Relaxed structures from a DFT study of the MnP-type NiSi(010) / 3.5 O atoms per nm² / MnP-type NiSi(010) junction

They can include metastable forms and reference structures, such as a clean host or a free molecule. Learned potentials proposed many of the starting structures, and made any amorphous part.

The stack (56 Ni, 2 O and 56 Si atoms), relaxed in r2SCAN under constraints:
114
Lattice="7.5598 0 0 0.6486 7.5319 0 0 0 36" pbc="T T F"
Si 1.579 0.156 6.5
Si 6.043 0.783 6.5
Ni 2.607 2.285 6.5
Ni 0.377 3.708 6.5
Si 5.684 3.922 6.5
Si 2.587 4.549 6.5
Ni 6.711 6.051 6.5
Ni 4.482 7.474 6.5
Ni 0 0 8.172
Si 4.124 1.502 8.172
Si 1.027 2.13 8.172
Ni 6.333 2.343 8.172
Ni 4.104 3.766 8.172
Si 0.668 5.268 8.172
Si 5.132 5.896 8.172
Ni 2.878 6.109 8.172
Si 1.579 0.156 9.844
Si 6.043 0.783 9.844
Ni 2.607 2.285 9.844
Ni 0.377 3.708 9.844
Si 5.684 3.922 9.844
Si 2.587 4.549 9.844
Ni 6.711 6.051 9.844
Ni 4.482 7.474 9.844
Ni 7.549 0.015 11.533
Si 4.132 1.498 11.518
Si 1.022 2.118 11.508
Ni 6.325 2.342 11.501
Ni 4.108 3.766 11.532
Si 0.672 5.306 11.478
Si 5.155 5.884 11.513
Ni 2.887 6.118 11.505
Ni 0.357 3.75 13.091
Ni 4.501 7.438 13.143
Si 1.569 0.158 13.203
Si 6.041 0.769 13.234
Ni 2.55 2.271 13.202
Si 5.708 3.892 13.205
Si 2.582 4.578 13.175
Ni 6.741 6.034 13.213
Ni 4.075 3.728 14.665
Si 4.011 1.424 14.814
Si 0.949 2.346 14.817
Ni 2.905 6.214 14.794
Ni 6.311 2.283 14.907
Si 0.758 5.245 14.917
Si 5.157 5.888 14.85
Ni 0.108 0.044 15.06
O 1.402 3.817 15.782
Si 6.166 0.724 16.743
Ni 4.322 4.972 16.725
Ni 6.735 5.964 16.668
Ni 4.531 7.412 16.709
Ni 4.548 2.342 16.753
Si 6.293 3.729 16.762
Si 2.253 7.141 16.761
Si 2.552 3.641 17.066
O 1.662 2.254 17.417
Si 7.925 5.03 18.52
Ni 2.623 5.64 18.469
Ni 8.185 7.315 18.467
Ni 6.265 2.196 18.635
Si 5.072 5.817 18.626
Si 4.077 1.274 18.688
Si 0.892 1.846 18.8
Ni 4.078 3.596 18.836
Si 2.159 7.337 20.206
Si 5.99 0.601 20.272
Ni 0.313 3.494 20.285
Si 2.511 4.284 20.324
Ni 6.668 5.886 20.298
Ni 4.42 7.249 20.326
Ni 2.549 2.008 20.368
Si 5.664 3.774 20.35
Ni 8.152 7.321 21.945
Si 4.1 1.281 21.997
Si 0.959 1.888 21.982
Ni 6.284 2.139 21.994
Ni 4.059 3.555 21.996
Si 0.608 5.055 21.963
Si 5.079 5.7 21.989
Ni 2.814 5.887 21.978
Ni 2.55 2.061 23.634
Ni 0.333 3.491 23.647
Si 2.529 4.331 23.648
Si 2.165 7.466 23.64
Si 5.996 0.564 23.652
Si 5.638 3.712 23.655
Ni 6.666 5.836 23.652
Ni 4.429 7.255 23.657
Si 4.072 1.287 25.317
Si 0.976 1.914 25.317
Ni 6.282 2.128 25.317
Ni 4.052 3.551 25.317
Si 0.616 5.053 25.317
Si 5.08 5.68 25.317
Ni 2.826 5.894 25.317
Ni 8.157 7.317 25.317
Si 5.991 0.568 26.989
Ni 2.555 2.07 26.989
Ni 0.326 3.493 26.989
Si 5.632 3.706 26.989
Si 2.536 4.334 26.989
Ni 6.659 5.836 26.989
Ni 4.43 7.259 26.989
Si 2.176 7.472 26.989
Si 4.072 1.287 28.661
Si 0.976 1.914 28.661
Ni 6.282 2.128 28.661
Ni 4.052 3.551 28.661
Si 0.616 5.053 28.661
Si 5.08 5.68 28.661
Ni 2.826 5.894 28.661
Ni 8.157 7.317 28.661

The stack (54 Ni, 2 O and 54 Si atoms), relaxed in r2SCAN under constraints:
110
Lattice="7.5598 0 0 0.6486 7.5319 0 0 0 36" pbc="T T F"
Si 1.579 0.156 6.5
Si 6.043 0.783 6.5
Ni 2.607 2.285 6.5
Ni 0.377 3.708 6.5
Si 5.684 3.922 6.5
Si 2.587 4.549 6.5
Ni 6.711 6.051 6.5
Ni 4.482 7.474 6.5
Ni 0 0 8.172
Si 4.124 1.502 8.172
Si 1.027 2.13 8.172
Ni 6.333 2.343 8.172
Ni 4.104 3.766 8.172
Si 0.668 5.268 8.172
Si 5.132 5.896 8.172
Ni 2.878 6.109 8.172
Si 1.579 0.156 9.844
Si 6.043 0.783 9.844
Ni 2.607 2.285 9.844
Ni 0.377 3.708 9.844
Si 5.684 3.922 9.844
Si 2.587 4.549 9.844
Ni 6.711 6.051 9.844
Ni 4.482 7.474 9.844
Ni 7.555 0.004 11.509
Si 4.129 1.495 11.518
Si 1.02 2.131 11.508
Ni 6.328 2.348 11.511
Ni 4.102 3.763 11.502
Si 0.667 5.263 11.514
Si 5.122 5.898 11.511
Ni 2.871 6.112 11.527
Si 1.551 0.166 13.196
Si 6.053 0.795 13.197
Ni 2.601 2.279 13.172
Ni 0.376 3.7 13.194
Si 5.685 3.904 13.183
Si 2.594 4.532 13.175
Ni 6.712 6.058 13.155
Ni 4.481 7.484 13.2
Si 4.137 1.549 14.831
Si 0.699 5.316 14.797
Si 5.122 5.841 14.79
Ni 2.859 6.129 14.793
Ni 7.53 0.016 14.918
Si 1.016 2.098 14.852
Ni 6.329 2.33 14.919
Ni 4.127 3.779 14.872
Ni 2.627 2.265 16.347
Ni 0.413 3.733 16.323
Ni 4.467 7.43 16.307
Si 1.615 0.254 16.545
Si 5.935 0.764 16.519
Si 5.717 3.864 16.536
Si 2.611 4.518 16.461
Ni 6.676 5.994 16.468
O 6.369 1.312 18.073
O 5.135 3.542 18.072
Si 0.729 5.079 18.072
Ni 2.912 6.113 18.072
Si 5.127 6.254 18.07
Ni 0.706 7.273 18.075
Si 1.616 0.254 19.601
Si 5.933 0.761 19.626
Si 5.717 3.861 19.609
Si 2.61 4.514 19.683
Ni 6.673 5.993 19.675
Ni 2.628 2.263 19.799
Ni 0.411 3.731 19.819
Ni 4.466 7.426 19.834
Ni 7.528 0.015 21.223
Ni 6.327 2.326 21.226
Si 4.139 1.543 21.312
Si 1.013 2.095 21.288
Ni 4.126 3.775 21.272
Si 0.703 5.312 21.343
Si 5.118 5.833 21.349
Ni 2.857 6.128 21.349
Si 1.549 0.157 22.95
Si 6.053 0.789 22.949
Ni 0.375 3.696 22.945
Ni 4.481 7.478 22.942
Ni 2.599 2.275 22.962
Si 5.683 3.899 22.961
Si 2.593 4.534 22.97
Ni 6.712 6.051 22.977
Si 4.117 1.497 24.631
Si 1.021 2.125 24.631
Ni 6.327 2.338 24.631
Ni 4.098 3.761 24.631
Si 0.661 5.263 24.631
Si 5.125 5.891 24.631
Ni 2.871 6.104 24.631
Ni 8.202 7.527 24.631
Si 1.573 0.151 26.303
Si 6.036 0.778 26.303
Ni 2.6 2.28 26.303
Ni 0.371 3.703 26.303
Si 5.677 3.917 26.303
Si 2.581 4.544 26.303
Ni 6.704 6.046 26.303
Ni 4.475 7.469 26.303
Si 4.117 1.497 27.975
Si 1.021 2.125 27.975
Ni 6.327 2.338 27.975
Ni 4.098 3.761 27.975
Si 0.661 5.263 27.975
Si 5.125 5.891 27.975
Ni 2.871 6.104 27.975
Ni 8.202 7.527 27.975

The stack (54 Ni, 2 O and 54 Si atoms), relaxed in r2SCAN under constraints:
110
Lattice="7.5598 0 0 0.6486 7.5319 0 0 0 36" pbc="T T F"
Si 1.579 0.156 6.5
Si 6.043 0.783 6.5
Ni 2.607 2.285 6.5
Ni 0.377 3.708 6.5
Si 5.684 3.922 6.5
Si 2.587 4.549 6.5
Ni 6.711 6.051 6.5
Ni 4.482 7.474 6.5
Ni 0 0 8.172
Si 4.124 1.502 8.172
Si 1.027 2.13 8.172
Ni 6.333 2.343 8.172
Ni 4.104 3.766 8.172
Si 0.668 5.268 8.172
Si 5.132 5.896 8.172
Ni 2.878 6.109 8.172
Si 1.579 0.156 9.844
Si 6.043 0.783 9.844
Ni 2.607 2.285 9.844
Ni 0.377 3.708 9.844
Si 5.684 3.922 9.844
Si 2.587 4.549 9.844
Ni 6.711 6.051 9.844
Ni 4.482 7.474 9.844
Si 4.124 1.511 11.506
Si 1.021 2.131 11.514
Ni 6.332 2.341 11.512
Ni 4.106 3.775 11.51
Si 0.671 5.255 11.527
Si 5.127 5.898 11.509
Ni 2.871 6.117 11.503
Ni 8.207 7.528 11.512
Ni 2.607 2.301 13.146
Si 1.568 0.157 13.202
Si 6.021 0.755 13.16
Ni 0.407 3.691 13.217
Si 5.718 3.929 13.162
Si 2.577 4.57 13.185
Ni 6.708 6.034 13.164
Ni 4.464 7.491 13.158
Ni 4.133 3.79 14.742
Ni 7.516 0.022 14.781
Si 4.074 1.54 14.845
Ni 6.327 2.301 14.77
Si 5.076 5.912 14.804
Ni 2.868 6.138 14.82
Si 1.077 2.025 14.879
Si 0.746 5.304 14.877
Ni 0.374 3.613 16.343
Ni 6.698 6.048 16.32
Ni 2.659 2.52 16.44
Si 5.723 3.97 16.396
Ni 4.456 7.514 16.43
Si 6.068 0.736 16.451
Si 2.541 4.827 16.683
Si 1 2.053 17.897
Si 4.159 1.561 17.965
Ni 6.321 2.38 17.991
Ni 4.181 3.798 18.046
Si 5.104 5.918 17.997
O 1.057 0.392 18.093
O 1.737 5.385 18.061
Si 2.486 4.649 19.383
Si 1.673 0.177 19.602
Si 6.085 0.81 19.612
Ni 2.643 2.364 19.592
Ni 0.392 3.567 19.621
Si 5.766 3.987 19.616
Ni 4.532 7.522 19.602
Ni 6.698 6.089 19.701
Ni 2.87 6.103 21.13
Si 4.168 1.554 21.236
Si 1.05 2.12 21.23
Ni 4.125 3.818 21.233
Si 0.693 5.239 21.165
Si 5.111 5.918 21.245
Ni 0.691 7.53 21.208
Ni 6.35 2.355 21.315
Si 1.598 0.149 22.881
Si 6.061 0.773 22.904
Ni 2.63 2.301 22.88
Ni 0.407 3.719 22.884
Si 5.7 3.943 22.895
Si 2.604 4.578 22.868
Ni 6.739 6.054 22.871
Ni 4.494 7.484 22.892
Ni 0.022 0.012 24.554
Si 4.146 1.514 24.554
Si 1.05 2.142 24.554
Ni 6.356 2.355 24.554
Ni 4.127 3.778 24.554
Si 0.69 5.28 24.554
Si 5.154 5.908 24.554
Ni 2.9 6.121 24.554
Si 1.602 0.168 26.226
Si 6.065 0.795 26.226
Ni 2.629 2.297 26.226
Ni 0.4 3.72 26.226
Si 5.706 3.934 26.226
Si 2.61 4.561 26.226
Ni 6.733 6.063 26.226
Ni 4.504 7.486 26.226
Ni 0.022 0.012 27.898
Si 4.146 1.514 27.898
Si 1.05 2.142 27.898
Ni 6.356 2.355 27.898
Ni 4.127 3.778 27.898
Si 0.69 5.28 27.898
Si 5.154 5.908 27.898
Ni 2.9 6.121 27.898

The stack (56 Ni, 2 O and 56 Si atoms), relaxed in r2SCAN under constraints:
114
Lattice="7.5598 0 0 0.6486 7.5319 0 0 0 36" pbc="T T F"
Si 1.579 0.156 6.5
Si 6.043 0.783 6.5
Ni 2.607 2.285 6.5
Ni 0.377 3.708 6.5
Si 5.684 3.922 6.5
Si 2.587 4.549 6.5
Ni 6.711 6.051 6.5
Ni 4.482 7.474 6.5
Ni 0 0 8.172
Si 4.124 1.502 8.172
Si 1.027 2.13 8.172
Ni 6.333 2.343 8.172
Ni 4.104 3.766 8.172
Si 0.668 5.268 8.172
Si 5.132 5.896 8.172
Ni 2.878 6.109 8.172
Si 1.579 0.156 9.844
Si 6.043 0.783 9.844
Ni 2.607 2.285 9.844
Ni 0.377 3.708 9.844
Si 5.684 3.922 9.844
Si 2.587 4.549 9.844
Ni 6.711 6.051 9.844
Ni 4.482 7.474 9.844
Si 4.123 1.505 11.512
Si 1.023 2.13 11.509
Ni 6.329 2.352 11.512
Ni 4.099 3.77 11.508
Si 0.671 5.261 11.516
Si 5.132 5.892 11.513
Ni 2.877 6.11 11.518
Ni 8.206 7.529 11.51
Si 1.585 0.156 13.173
Si 6.031 0.794 13.17
Ni 2.606 2.286 13.181
Ni 0.377 3.701 13.191
Si 5.67 3.933 13.192
Si 2.589 4.534 13.178
Ni 6.708 6.049 13.18
Ni 4.486 7.475 13.181
Si 4.145 1.555 14.832
Ni 6.324 2.363 14.819
Ni 2.889 6.066 14.838
Ni 8.188 7.522 14.789
Si 1.016 2.113 14.872
Ni 4.125 3.794 14.923
Si 0.641 5.241 14.876
Si 5.168 5.915 14.89
Ni 3.939 0.016 16.428
Si 1.563 0.107 16.364
Si 2.476 4.456 16.447
Ni 6.822 6.124 16.528
Si 6.14 0.85 16.563
Ni 2.592 2.244 16.567
Ni 7.813 3.63 16.571
Si 5.617 3.975 16.643
O 4.688 4.854 17.81
O 2.222 5.217 17.914
Ni 2.42 0.299 18.338
Si 4.228 1.484 18.326
Si 1.05 2.122 18.339
Si 0.564 5.223 18.282
Si 5.266 6.356 18.286
Ni 7.463 0.009 18.382
Ni 6.347 2.301 18.363
Ni 4.091 3.523 18.987
Si 6.123 0.739 20.144
Ni 0.44 3.625 20.066
Ni 6.768 5.954 20.096
Ni 2.583 2.077 20.215
Ni 4.588 7.364 20.203
Si 5.819 3.767 20.291
Si 2.17 7.489 20.274
Si 2.573 4.331 20.362
Si 0.646 5.134 21.839
Si 5.175 5.792 21.802
Si 4.19 1.354 21.858
Si 1.054 1.975 21.851
Ni 6.391 2.216 21.92
Ni 4.172 3.609 21.876
Ni 2.898 5.971 21.854
Ni 8.187 7.394 21.908
Si 1.606 0.017 23.542
Ni 2.642 2.137 23.527
Ni 0.417 3.566 23.534
Si 5.722 3.797 23.549
Si 2.614 4.403 23.525
Ni 6.732 5.909 23.528
Ni 4.51 7.324 23.533
Si 6.052 0.637 23.564
Si 4.151 1.363 25.203
Si 1.055 1.99 25.203
Ni 6.361 2.204 25.203
Ni 4.132 3.627 25.203
Si 0.695 5.129 25.203
Si 5.159 5.756 25.203
Ni 2.905 5.97 25.203
Ni 0.676 7.392 25.203
Si 1.607 0.016 26.875
Si 6.07 0.643 26.875
Ni 2.634 2.146 26.875
Ni 0.405 3.569 26.875
Si 5.711 3.782 26.875
Si 2.615 4.409 26.875
Ni 6.738 5.912 26.875
Ni 4.509 7.335 26.875
Si 4.151 1.363 28.547
Si 1.055 1.99 28.547
Ni 6.361 2.204 28.547
Ni 4.132 3.627 28.547
Si 0.695 5.129 28.547
Si 5.159 5.756 28.547
Ni 2.905 5.97 28.547
Ni 0.676 7.392 28.547

The stack (57 Ni, 2 O and 57 Si atoms), relaxed in r2SCAN under constraints:
116
Lattice="7.5598 0 0 0.6486 7.5319 0 0 0 36" pbc="T T F"
Si 1.579 0.156 6.5
Si 6.043 0.783 6.5
Ni 2.607 2.285 6.5
Ni 0.377 3.708 6.5
Si 5.684 3.922 6.5
Si 2.587 4.549 6.5
Ni 6.711 6.051 6.5
Ni 4.482 7.474 6.5
Ni 0 0 8.172
Si 4.124 1.502 8.172
Si 1.027 2.13 8.172
Ni 6.333 2.343 8.172
Ni 4.104 3.766 8.172
Si 0.668 5.268 8.172
Si 5.132 5.896 8.172
Ni 2.878 6.109 8.172
Si 1.579 0.156 9.844
Si 6.043 0.783 9.844
Ni 2.607 2.285 9.844
Ni 0.377 3.708 9.844
Si 5.684 3.922 9.844
Si 2.587 4.549 9.844
Ni 6.711 6.051 9.844
Ni 4.482 7.474 9.844
Ni 0.001 0.01 11.524
Si 4.113 1.497 11.532
Si 1.033 2.108 11.507
Ni 6.323 2.342 11.514
Ni 4.099 3.766 11.505
Si 0.69 5.276 11.486
Si 5.113 5.898 11.496
Ni 2.873 6.117 11.505
Ni 0.379 3.679 13.099
Ni 6.728 6.07 13.09
Si 1.575 0.148 13.208
Si 6 0.8 13.194
Ni 2.588 2.269 13.22
Si 5.699 3.929 13.183
Si 2.609 4.521 13.176
Ni 4.487 7.487 13.225
Si 0.682 5.255 14.722
Si 0.945 2.05 14.837
Si 5.18 5.915 14.803
Ni 2.872 6.115 14.789
Ni 7.526 0 14.854
Ni 6.225 2.278 14.881
Ni 4.184 3.814 14.857
Si 3.904 1.583 15.002
Ni 0.432 3.627 16.284
Si 2.514 4.393 16.272
Ni 6.803 5.957 16.339
Si 5.66 0.589 16.443
Si 5.849 3.929 16.618
Si 2.089 7.107 16.787
Ni 4.185 5.755 16.955
Ni 3.392 0.726 17.064
Si 1.807 2.309 17.413
Ni 3.958 3.22 17.523
O 0.891 6.248 17.661
O 6.445 1.025 17.785
Ni 5.843 4.61 18.916
Ni 0.509 3.222 19.115
Si 3.568 4.868 19.059
Si 8.014 5.467 19.081
Ni 1.701 0.897 19.205
Si 3.874 1.659 19.179
Ni 4.543 6.942 19.169
Si 7.046 1.184 19.268
Si 6.067 6.192 20.639
Si 1.998 2.488 20.743
Si 6.415 3.131 20.665
Ni 1.968 4.745 20.686
Si 2.963 6.837 20.737
Ni 5.392 0.94 20.812
Ni 4.189 3.312 20.765
Ni 0.705 7.052 20.75
Ni 1.679 0.9 22.422
Si 6.992 1.126 22.413
Si 3.877 1.733 22.418
Ni 0.452 3.242 22.381
Ni 5.791 4.66 22.38
Si 3.525 4.881 22.395
Si 7.98 5.497 22.387
Ni 4.555 6.989 22.413
Ni 5.404 0.953 24.064
Si 1.965 2.466 24.069
Si 6.433 3.088 24.06
Ni 4.176 3.305 24.069
Ni 1.941 4.722 24.072
Si 6.079 6.214 24.058
Si 2.974 6.841 24.066
Ni 0.719 7.062 24.061
Ni 1.678 0.895 25.732
Si 6.984 1.108 25.732
Si 3.888 1.736 25.732
Ni 0.451 3.238 25.732
Ni 5.782 4.661 25.732
Si 3.528 4.874 25.732
Si 7.992 5.502 25.732
Ni 4.555 7.004 25.732
Ni 5.405 0.953 27.404
Si 1.968 2.455 27.404
Si 6.432 3.082 27.404
Ni 4.178 3.296 27.404
Ni 1.949 4.719 27.404
Si 6.072 6.221 27.404
Si 2.976 6.848 27.404
Ni 0.723 7.062 27.404
Ni 1.678 0.895 29.076
Si 6.984 1.108 29.076
Si 3.888 1.736 29.076
Ni 0.451 3.238 29.076
Ni 5.782 4.661 29.076
Si 3.528 4.874 29.076
Si 7.992 5.502 29.076
Ni 4.555 7.004 29.076

One of the parted halves (31 Ni, 2 O and 31 Si atoms), relaxed in r2SCAN with the first 24 atoms held:
64
Lattice="7.5598 0 0 0.6486 7.5319 0 0 0 36" pbc="T T F"
Si 1.579 0.156 6.5
Si 6.043 0.783 6.5
Ni 2.607 2.285 6.5
Ni 0.377 3.708 6.5
Si 5.684 3.922 6.5
Si 2.587 4.549 6.5
Ni 6.711 6.051 6.5
Ni 4.482 7.474 6.5
Ni 0 0 8.172
Si 4.124 1.502 8.172
Si 1.027 2.13 8.172
Ni 6.333 2.343 8.172
Ni 4.104 3.766 8.172
Si 0.668 5.268 8.172
Si 5.132 5.896 8.172
Ni 2.878 6.109 8.172
Si 1.579 0.156 9.844
Si 6.043 0.783 9.844
Ni 2.607 2.285 9.844
Ni 0.377 3.708 9.844
Si 5.684 3.922 9.844
Si 2.587 4.549 9.844
Ni 6.711 6.051 9.844
Ni 4.482 7.474 9.844
Ni 7.554 0.002 11.505
Si 4.123 1.498 11.516
Si 1.02 2.13 11.51
Ni 6.327 2.349 11.518
Ni 4.106 3.767 11.512
Si 0.673 5.268 11.512
Si 5.13 5.893 11.51
Ni 2.877 6.113 11.506
Si 1.589 0.158 13.16
Si 6.028 0.776 13.17
Ni 2.608 2.287 13.167
Ni 0.384 3.71 13.181
Si 5.687 3.934 13.193
Si 2.593 4.552 13.172
Ni 6.702 6.044 13.172
Ni 4.49 7.469 13.189
Si 4.131 1.545 14.833
Si 0.994 2.084 14.816
Ni 6.309 2.324 14.831
Si 0.682 5.287 14.835
Ni 2.898 6.119 14.815
Ni 8.183 7.517 14.787
Ni 4.127 3.8 14.863
Si 5.185 5.921 14.95
Ni 2.564 2.278 16.434
Ni 0.437 3.687 16.379
Si 2.61 4.5 16.417
Ni 4.446 7.53 16.383
Si 1.529 0.138 16.452
Si 5.995 0.625 16.519
Si 5.728 3.981 16.486
Ni 6.852 5.945 16.591
Ni 6.326 2.369 17.773
Si 4.241 1.776 17.942
O 2.675 5.201 17.911
Ni 7.554 0.065 18.099
Si 1.037 5.341 18.332
Ni 2.297 0.851 18.449
Si 0.912 2.546 18.354
O 0.903 3.959 19.292

One of the parted halves (24 Ni and 24 Si atoms), relaxed in r2SCAN with the first 24 atoms held:
48
Lattice="7.5598 0 0 0.6486 7.5319 0 0 0 36" pbc="T T F"
Si 4.068 1.442 24.905
Si 0.972 2.069 24.905
Ni 6.278 2.283 24.905
Ni 4.049 3.706 24.905
Si 0.613 5.208 24.905
Si 5.076 5.835 24.905
Ni 2.823 6.049 24.905
Ni 8.153 7.472 24.905
Si 1.524 0.095 26.577
Si 5.988 0.723 26.577
Ni 2.551 2.225 26.577
Ni 0.322 3.648 26.577
Si 5.628 3.861 26.577
Si 2.532 4.489 26.577
Ni 6.656 5.991 26.577
Ni 4.426 7.414 26.577
Si 4.068 1.442 28.249
Si 0.972 2.069 28.249
Ni 6.278 2.283 28.249
Ni 4.049 3.706 28.249
Si 0.613 5.208 28.249
Si 5.076 5.835 28.249
Ni 2.823 6.049 28.249
Ni 8.153 7.472 28.249
Si 1.582 0.16 19.961
Si 5.918 0.672 19.956
Ni 2.572 2.197 20.041
Ni 0.347 3.624 20.04
Si 5.685 3.926 19.961
Si 2.462 4.436 19.958
Ni 6.675 5.964 20.041
Ni 4.451 7.39 20.039
Si 4.069 1.448 21.564
Si 0.963 2.069 21.563
Ni 6.274 2.266 21.572
Ni 4.066 3.707 21.572
Si 0.614 5.215 21.563
Si 5.067 5.835 21.563
Ni 2.818 6.032 21.572
Ni 8.17 7.474 21.571
Si 1.529 0.094 23.23
Si 5.987 0.717 23.23
Ni 2.557 2.22 23.249
Ni 0.327 3.64 23.25
Si 5.634 3.86 23.23
Si 2.531 4.483 23.23
Ni 6.661 5.986 23.249
Ni 4.43 7.405 23.251

One of the parted halves (31 Ni, 1 O and 31 Si atoms), relaxed in r2SCAN with the first 24 atoms held:
63
Lattice="7.5598 0 0 0.6486 7.5319 0 0 0 36" pbc="T T F"
Si 1.579 0.156 6.5
Si 6.043 0.783 6.5
Ni 2.607 2.285 6.5
Ni 0.377 3.708 6.5
Si 5.684 3.922 6.5
Si 2.587 4.549 6.5
Ni 6.711 6.051 6.5
Ni 4.482 7.474 6.5
Ni 0 0 8.172
Si 4.124 1.502 8.172
Si 1.027 2.13 8.172
Ni 6.333 2.343 8.172
Ni 4.104 3.766 8.172
Si 0.668 5.268 8.172
Si 5.132 5.896 8.172
Ni 2.878 6.109 8.172
Si 1.579 0.156 9.844
Si 6.043 0.783 9.844
Ni 2.607 2.285 9.844
Ni 0.377 3.708 9.844
Si 5.684 3.922 9.844
Si 2.587 4.549 9.844
Ni 6.711 6.051 9.844
Ni 4.482 7.474 9.844
Ni 7.556 0.005 11.512
Si 4.128 1.496 11.517
Si 1.021 2.126 11.507
Ni 6.326 2.346 11.515
Ni 4.106 3.767 11.513
Si 0.675 5.273 11.505
Si 5.129 5.893 11.51
Ni 2.878 6.115 11.505
Si 1.592 0.166 13.167
Si 6.039 0.781 13.187
Ni 2.613 2.285 13.164
Ni 0.38 3.705 13.155
Si 5.687 3.921 13.194
Si 2.584 4.55 13.171
Ni 6.706 6.049 13.168
Ni 4.492 7.469 13.194
Si 4.131 1.543 14.84
Si 1.016 2.11 14.837
Si 0.669 5.286 14.807
Ni 2.898 6.121 14.812
Ni 0.655 7.531 14.816
Ni 6.313 2.321 14.851
Ni 4.111 3.794 14.851
Si 5.177 5.898 14.916
Ni 0.391 3.7 16.366
Ni 4.492 7.508 16.392
Si 1.602 0.084 16.477
Si 6.023 0.631 16.539
Ni 2.592 2.333 16.459
Si 5.676 3.973 16.525
Si 2.574 4.576 16.462
Ni 6.789 5.948 16.56
Ni 6.368 2.368 17.801
Si 4.282 1.744 17.964
Ni 0.058 0.026 18.055
Si 1.016 5.321 18.098
Si 0.974 2.596 18.337
Ni 2.327 0.882 18.436
O 1.082 4.053 19.214

One of the parted halves (24 Ni, 1 O and 24 Si atoms), relaxed in r2SCAN with the first 24 atoms held:
49
Lattice="7.5598 0 0 0.6486 7.5319 0 0 0 36" pbc="T T F"
Si 4.068 1.442 24.905
Si 0.972 2.069 24.905
Ni 6.278 2.283 24.905
Ni 4.049 3.706 24.905
Si 0.613 5.208 24.905
Si 5.076 5.835 24.905
Ni 2.823 6.049 24.905
Ni 8.153 7.472 24.905
Si 1.524 0.095 26.577
Si 5.988 0.723 26.577
Ni 2.551 2.225 26.577
Ni 0.322 3.648 26.577
Si 5.628 3.861 26.577
Si 2.532 4.489 26.577
Ni 6.656 5.991 26.577
Ni 4.426 7.414 26.577
Si 4.068 1.442 28.249
Si 0.972 2.069 28.249
Ni 6.278 2.283 28.249
Ni 4.049 3.706 28.249
Si 0.613 5.208 28.249
Si 5.076 5.835 28.249
Ni 2.823 6.049 28.249
Ni 8.153 7.472 28.249
O 5.88 2.2 18.914
Si 1.608 0.186 19.941
Si 5.834 0.798 19.892
Si 5.763 3.609 19.888
Si 2.558 4.469 19.968
Ni 6.623 5.892 19.989
Ni 2.592 2.217 20.107
Ni 0.445 3.668 20.091
Ni 4.451 7.376 20.106
Ni 8.12 7.524 21.434
Ni 4.123 3.705 21.532
Si 4.094 1.453 21.611
Si 0.955 2.071 21.589
Si 0.632 5.269 21.55
Si 5.072 5.807 21.561
Ni 2.823 6.053 21.608
Ni 6.285 2.279 21.758
Si 1.488 0.1 23.198
Si 2.542 4.474 23.224
Ni 6.669 5.978 23.215
Si 5.987 0.671 23.275
Ni 2.555 2.218 23.254
Ni 0.34 3.662 23.263
Si 5.627 3.891 23.253
Ni 4.418 7.401 23.252

One of the parted halves (29 Ni, 2 O and 28 Si atoms), relaxed in r2SCAN with the first 24 atoms held:
59
Lattice="7.5598 0 0 0.6486 7.5319 0 0 0 36" pbc="T T F"
Si 1.579 0.156 6.5
Si 6.043 0.783 6.5
Ni 2.607 2.285 6.5
Ni 0.377 3.708 6.5
Si 5.684 3.922 6.5
Si 2.587 4.549 6.5
Ni 6.711 6.051 6.5
Ni 4.482 7.474 6.5
Ni 0 0 8.172
Si 4.124 1.502 8.172
Si 1.027 2.13 8.172
Ni 6.333 2.343 8.172
Ni 4.104 3.766 8.172
Si 0.668 5.268 8.172
Si 5.132 5.896 8.172
Ni 2.878 6.109 8.172
Si 1.579 0.156 9.844
Si 6.043 0.783 9.844
Ni 2.607 2.285 9.844
Ni 0.377 3.708 9.844
Si 5.684 3.922 9.844
Si 2.587 4.549 9.844
Ni 6.711 6.051 9.844
Ni 4.482 7.474 9.844
Si 4.117 1.498 11.518
Si 1.023 2.118 11.507
Ni 6.331 2.337 11.514
Ni 4.09 3.77 11.5
Si 0.681 5.276 11.496
Si 5.123 5.899 11.504
Ni 2.868 6.121 11.516
Ni 0.653 7.531 11.507
Ni 0.38 3.726 13.14
Si 5.685 3.951 13.131
Si 1.567 0.146 13.243
Si 6.061 0.75 13.167
Ni 2.587 2.281 13.153
Si 2.576 4.553 13.199
Ni 6.722 6.043 13.171
Ni 4.488 7.458 13.173
Ni 6.311 2.381 14.697
Si 4.177 1.534 14.767
Si 0.965 2.167 14.824
Ni 4.134 3.763 14.772
Si 0.671 5.319 14.823
Si 5.133 5.801 14.836
Ni 2.897 6.083 14.843
Ni 7.532 0.071 14.948
Ni 2.643 2.294 16.205
Ni 4.537 7.447 16.226
Ni 0.469 3.779 16.387
Ni 6.678 5.978 16.41
Si 1.711 0.346 16.491
Si 5.925 0.816 16.526
Si 3.01 4.448 16.729
Si 5.691 3.736 16.778
Ni 1.46 5.974 16.899
O 6.062 2.204 17.473
O 4.364 4.22 17.7

One of the parted halves (26 Ni and 27 Si atoms), relaxed in r2SCAN with the first 24 atoms held:
53
Lattice="7.5598 0 0 0.6486 7.5319 0 0 0 36" pbc="T T F"
Si 4.068 1.442 24.905
Si 0.972 2.069 24.905
Ni 6.278 2.283 24.905
Ni 4.049 3.706 24.905
Si 0.613 5.208 24.905
Si 5.076 5.835 24.905
Ni 2.823 6.049 24.905
Ni 8.153 7.472 24.905
Si 1.524 0.095 26.577
Si 5.988 0.723 26.577
Ni 2.551 2.225 26.577
Ni 0.322 3.648 26.577
Si 5.628 3.861 26.577
Si 2.532 4.489 26.577
Ni 6.656 5.991 26.577
Ni 4.426 7.414 26.577
Si 4.068 1.442 28.249
Si 0.972 2.069 28.249
Ni 6.278 2.283 28.249
Ni 4.049 3.706 28.249
Si 0.613 5.208 28.249
Si 5.076 5.835 28.249
Ni 2.823 6.049 28.249
Ni 8.153 7.472 28.249
Ni 2.427 0.581 18.04
Si 0.842 2.059 18.28
Si 4.187 1.808 18.487
Ni 6.265 2.401 18.535
Si 3.457 5.994 18.563
Si 5.582 4.008 19.822
Si 6.061 0.68 19.886
Ni 0.328 3.615 19.942
Si 2.471 4.379 19.868
Si 1.482 0.079 19.967
Ni 2.525 2.181 20.041
Ni 4.511 7.457 20.017
Ni 6.67 5.964 20.073
Si 0.635 5.182 21.541
Ni 2.829 6.032 21.537
Si 4.111 1.474 21.608
Si 0.916 2.043 21.604
Ni 6.254 2.309 21.592
Ni 4.044 3.727 21.559
Si 5.071 5.836 21.574
Ni 8.142 7.446 21.598
Si 1.531 0.07 23.235
Si 5.99 0.721 23.232
Ni 2.55 2.225 23.236
Ni 0.329 3.647 23.244
Si 5.627 3.864 23.236
Si 2.529 4.497 23.227
Ni 6.66 5.98 23.237
Ni 4.43 7.409 23.243
